Relaxed structures from a DFT study of cyclo[CH2CH2CH2CHCH] adsorbed on Rh(111)

They can include metastable forms and reference structures, such as a clean host or a free molecule. Learned potentials proposed many of the starting structures, and made any amorphous part.

A slab (C5H8Rh64), relaxed in rev-vdW-DF2 with the first 32 atoms held:
77
Lattice="10.7803 0 0 -5.3901 9.336 0 0 0 25" pbc="T T F"
Rh 0 1.556 6
Rh 2.695 1.556 6
Rh 5.39 1.556 6
Rh 8.085 1.556 6
Rh -1.347 3.89 6
Rh 1.347 3.89 6
Rh 4.043 3.89 6
Rh 6.738 3.89 6
Rh -2.695 6.224 6
Rh 0 6.224 6
Rh 2.695 6.224 6
Rh 5.39 6.224 6
Rh -4.043 8.558 6
Rh -1.348 8.558 6
Rh 1.348 8.558 6
Rh 4.043 8.558 6
Rh 1.347 0.778 8.2
Rh 4.043 0.778 8.2
Rh 6.738 0.778 8.2
Rh 9.433 0.778 8.2
Rh 0 3.112 8.2
Rh 2.695 3.112 8.2
Rh 5.39 3.112 8.2
Rh 8.085 3.112 8.2
Rh -1.347 5.446 8.2
Rh 1.347 5.446 8.2
Rh 4.043 5.446 8.2
Rh 6.738 5.446 8.2
Rh -2.695 7.78 8.2
Rh 0 7.78 8.2
Rh 2.695 7.78 8.2
Rh 5.39 7.78 8.2
Rh 5.387 0.003 10.359
Rh 10.776 -0.001 10.359
Rh 1.343 2.338 10.361
Rh 4.042 2.343 10.365
Rh 6.731 2.346 10.367
Rh 9.427 2.338 10.363
Rh -0.006 4.672 10.362
Rh 2.695 4.672 10.363
Rh 5.386 4.692 10.393
Rh 8.077 4.675 10.36
Rh -1.361 7.003 10.368
Rh 1.35 7.003 10.365
Rh 4.048 6.997 10.383
Rh 6.719 6.999 10.383
Rh -2.701 9.335 10.36
Rh 2.697 9.331 10.367
Rh -0.006 1.566 12.528
Rh 2.688 1.559 12.531
Rh 5.384 1.55 12.526
Rh 8.08 1.558 12.53
Rh -1.351 3.891 12.53
Rh 1.331 3.89 12.526
Rh 4.024 3.884 12.527
Rh 6.741 3.874 12.527
Rh -2.683 6.231 12.527
Rh -0.008 6.228 12.529
Rh 2.67 6.228 12.526
Rh -4.042 8.585 12.512
Rh -1.35 8.566 12.528
Rh 1.335 8.565 12.532
Rh 4.029 8.577 12.526
Rh 5.394 6.233 12.793
H 4.089 3.935 14.69
C 6.127 6.056 14.835
C 4.892 6.764 14.841
H -3.691 6.575 14.92
H 4.853 7.856 14.929
H 6.479 3.875 15.036
H 2.834 5.967 15.059
C 5.95 4.717 15.525
C 3.832 5.932 15.539
C 4.427 4.516 15.586
H 4.097 3.93 16.454
H 6.378 4.801 16.542
H 3.7 6.34 16.56

A slab (C5H8Rh64), relaxed in rev-vdW-DF2 with the first 32 atoms held:
77
Lattice="10.7803 0 0 -5.3901 9.336 0 0 0 25" pbc="T T F"
Rh 0 1.556 6
Rh 2.695 1.556 6
Rh 5.39 1.556 6
Rh 8.085 1.556 6
Rh -1.347 3.89 6
Rh 1.347 3.89 6
Rh 4.043 3.89 6
Rh 6.738 3.89 6
Rh -2.695 6.224 6
Rh 0 6.224 6
Rh 2.695 6.224 6
Rh 5.39 6.224 6
Rh -4.043 8.558 6
Rh -1.348 8.558 6
Rh 1.348 8.558 6
Rh 4.043 8.558 6
Rh 1.347 0.778 8.2
Rh 4.043 0.778 8.2
Rh 6.738 0.778 8.2
Rh 9.433 0.778 8.2
Rh 0 3.112 8.2
Rh 2.695 3.112 8.2
Rh 5.39 3.112 8.2
Rh 8.085 3.112 8.2
Rh -1.347 5.446 8.2
Rh 1.347 5.446 8.2
Rh 4.043 5.446 8.2
Rh 6.738 5.446 8.2
Rh -2.695 7.78 8.2
Rh 0 7.78 8.2
Rh 2.695 7.78 8.2
Rh 5.39 7.78 8.2
Rh -0.001 0.005 10.361
Rh 2.689 0.018 10.379
Rh 5.381 0.005 10.363
Rh 8.078 0.003 10.362
Rh -1.348 2.338 10.361
Rh 1.346 2.341 10.384
Rh 4.023 2.332 10.379
Rh 6.725 2.338 10.365
Rh -2.692 4.674 10.362
Rh 0.006 4.662 10.38
Rh 2.681 4.66 10.38
Rh 5.379 4.668 10.366
Rh -4.042 7.011 10.362
Rh -1.351 7.006 10.369
Rh 1.341 7.001 10.363
Rh 4.034 7 10.365
Rh -0.041 1.546 12.512
Rh 5.392 1.554 12.53
Rh 8.071 1.559 12.529
Rh -1.364 3.895 12.528
Rh 4.067 3.912 12.529
Rh 6.744 3.899 12.524
Rh -2.7 6.231 12.532
Rh -0.006 6.233 12.531
Rh 2.684 6.241 12.528
Rh 5.394 6.24 12.526
Rh -4.054 8.56 12.526
Rh -1.352 8.564 12.532
Rh 1.342 8.565 12.529
Rh 4.033 8.556 12.532
Rh 2.685 1.569 12.66
Rh 1.346 3.888 12.662
H 4.31 4.074 14.619
C 2.296 2.035 14.712
C 1.549 3.316 14.713
H 1.708 1.137 14.956
H 0.476 3.247 14.95
H 4.445 1.675 15.179
H 2.285 5.362 15.194
C 3.568 2.236 15.541
C 2.348 4.32 15.548
C 3.768 3.753 15.552
H 4.397 4.118 16.377
H 3.363 1.879 16.569
H 1.937 4.309 16.577

A slab (C5H8Rh64), relaxed in rev-vdW-DF2 with the first 32 atoms held:
77
Lattice="10.7803 0 0 -5.3901 9.336 0 0 0 25" pbc="T T F"
Rh 0 1.556 6
Rh 2.695 1.556 6
Rh 5.39 1.556 6
Rh 8.085 1.556 6
Rh -1.347 3.89 6
Rh 1.347 3.89 6
Rh 4.043 3.89 6
Rh 6.738 3.89 6
Rh -2.695 6.224 6
Rh 0 6.224 6
Rh 2.695 6.224 6
Rh 5.39 6.224 6
Rh -4.043 8.558 6
Rh -1.348 8.558 6
Rh 1.348 8.558 6
Rh 4.043 8.558 6
Rh 1.347 0.778 8.2
Rh 4.043 0.778 8.2
Rh 6.738 0.778 8.2
Rh 9.433 0.778 8.2
Rh 0 3.112 8.2
Rh 2.695 3.112 8.2
Rh 5.39 3.112 8.2
Rh 8.085 3.112 8.2
Rh -1.347 5.446 8.2
Rh 1.347 5.446 8.2
Rh 4.043 5.446 8.2
Rh 6.738 5.446 8.2
Rh -2.695 7.78 8.2
Rh 0 7.78 8.2
Rh 2.695 7.78 8.2
Rh 5.39 7.78 8.2
Rh 10.776 0.004 10.359
Rh -1.351 2.344 10.366
Rh 1.339 2.348 10.368
Rh 4.036 2.337 10.363
Rh 6.732 2.337 10.363
Rh -2.696 4.673 10.363
Rh -0.007 4.687 10.384
Rh 2.686 4.673 10.358
Rh 5.385 4.673 10.362
Rh -4.04 7.006 10.365
Rh -1.336 6.996 10.393
Rh 1.33 6.996 10.384
Rh 4.032 7.006 10.361
Rh -2.694 9.333 10.366
Rh -0.004 9.335 10.36
Rh 2.684 9.333 10.368
Rh -0.008 1.556 12.529
Rh 2.685 1.565 12.53
Rh 5.38 1.567 12.529
Rh 8.076 1.561 12.532
Rh -1.365 3.884 12.523
Rh 1.35 3.884 12.527
Rh 4.038 3.894 12.529
Rh 6.722 3.889 12.525
Rh -2.725 6.227 12.53
Rh 2.714 6.226 12.515
Rh 5.378 6.23 12.528
Rh -4.061 8.57 12.527
Rh -1.37 8.581 12.527
Rh 1.348 8.576 12.522
Rh 4.039 8.566 12.529
Rh 0.001 6.236 12.79
H -2.658 6.21 14.687
C 0.207 5.534 14.842
C 0.189 6.956 14.839
H 1.141 4.967 14.931
H 1.109 7.546 14.924
H -1.494 4.124 15.042
H -1.545 8.325 15.04
C -1.04 5.009 15.53
C -1.068 7.451 15.528
C -1.985 6.219 15.583
H -0.752 4.685 16.55
H -2.658 6.212 16.452
H -0.789 7.783 16.547

A slab (C5H8Rh64), relaxed in rev-vdW-DF2 with the first 32 atoms held:
77
Lattice="10.7803 0 0 -5.3901 9.336 0 0 0 25" pbc="T T F"
Rh 0 1.556 6
Rh 2.695 1.556 6
Rh 5.39 1.556 6
Rh 8.085 1.556 6
Rh -1.347 3.89 6
Rh 1.347 3.89 6
Rh 4.043 3.89 6
Rh 6.738 3.89 6
Rh -2.695 6.224 6
Rh 0 6.224 6
Rh 2.695 6.224 6
Rh 5.39 6.224 6
Rh -4.043 8.558 6
Rh -1.348 8.558 6
Rh 1.348 8.558 6
Rh 4.043 8.558 6
Rh 1.347 0.778 8.2
Rh 4.043 0.778 8.2
Rh 6.738 0.778 8.2
Rh 9.433 0.778 8.2
Rh 0 3.112 8.2
Rh 2.695 3.112 8.2
Rh 5.39 3.112 8.2
Rh 8.085 3.112 8.2
Rh -1.347 5.446 8.2
Rh 1.347 5.446 8.2
Rh 4.043 5.446 8.2
Rh 6.738 5.446 8.2
Rh -2.695 7.78 8.2
Rh 0 7.78 8.2
Rh 2.695 7.78 8.2
Rh 5.39 7.78 8.2
Rh 0 0.017 10.38
Rh 2.687 0.018 10.379
Rh 5.381 0.006 10.363
Rh 8.083 0.006 10.363
Rh -1.34 2.332 10.38
Rh 1.341 2.332 10.383
Rh 4.024 2.331 10.379
Rh 6.732 2.335 10.369
Rh -0.004 4.667 10.36
Rh 2.69 4.667 10.36
Rh 5.383 4.663 10.362
Rh 8.081 4.663 10.362
Rh -4.048 7.012 10.366
Rh -1.357 7.011 10.365
Rh 1.341 7.007 10.361
Rh 4.04 7.011 10.365
Rh 5.383 1.558 12.532
Rh 8.074 1.558 12.531
Rh -1.361 3.903 12.527
Rh 1.336 3.932 12.511
Rh 4.035 3.9 12.525
Rh 6.729 3.891 12.532
Rh -2.699 6.215 12.524
Rh -0.01 6.236 12.528
Rh 2.692 6.234 12.532
Rh 5.378 6.214 12.526
Rh -4.05 8.527 12.529
Rh -1.346 8.558 12.53
Rh 1.339 8.56 12.529
Rh 4.022 8.56 12.528
Rh 0.001 1.561 12.662
Rh 2.679 1.559 12.659
H -4.089 8.245 14.627
C 0.601 1.686 14.711
C 2.083 1.668 14.71
H 0.133 2.655 14.947
H 2.574 2.624 14.952
H 9.964 0.038 15.197
H -1.935 9.313 15.184
C 0.121 0.499 15.55
C 2.534 0.465 15.543
C -4.076 8.879 15.559
H -4.083 8.156 16.387
H 2.745 0.824 16.57
H -0.072 0.866 16.578
